Relaxed crystal structures

GdB (Cmcm), relaxed in r2SCAN:
{"group": "Cmcm", "cell": {"a": 3.602, "b": 13.402, "c": 3.167}, "sites": [["Gd", "4c", 0, 0.1246, 0.25], ["B", "4c", 0, 0.4794, 0.25]]}

GdB (R-3m), relaxed in r2SCAN:
{"group": "R-3m", "cell": {"a": 3.349, "c": 21.666}, "sites": [["Gd", "6c", 0, 0, 0.0872], ["B", "6c", 0, 0, 0.3334]]}

ScIn (P4/mmm), relaxed in r2SCAN:
{"group": "P4/mmm", "cell": {"a": 3.196, "c": 4.362}, "sites": [["Sc", "1a", 0, 0, 0], ["In", "1d", 0.5, 0.5, 0.5]]}

EuAl (Pmmn), relaxed in r2SCAN:
{"group": "Pmmn", "origin": 2, "cell": {"a": 5.735, "b": 9.391, "c": 9.917}, "sites": [["Eu", "2a", 0.25, 0.25, 0.0099], ["Eu", "4e", 0.25, 0.0703, 0.4144], ["Eu", "4e", 0.25, 0.5515, 0.8082], ["Al", "2b", 0.25, 0.75, 0.5414], ["Al", "4e", 0.25, 0.6066, 0.1271], ["Al", "4f", 0.0082, 0.25, 0.686]]}
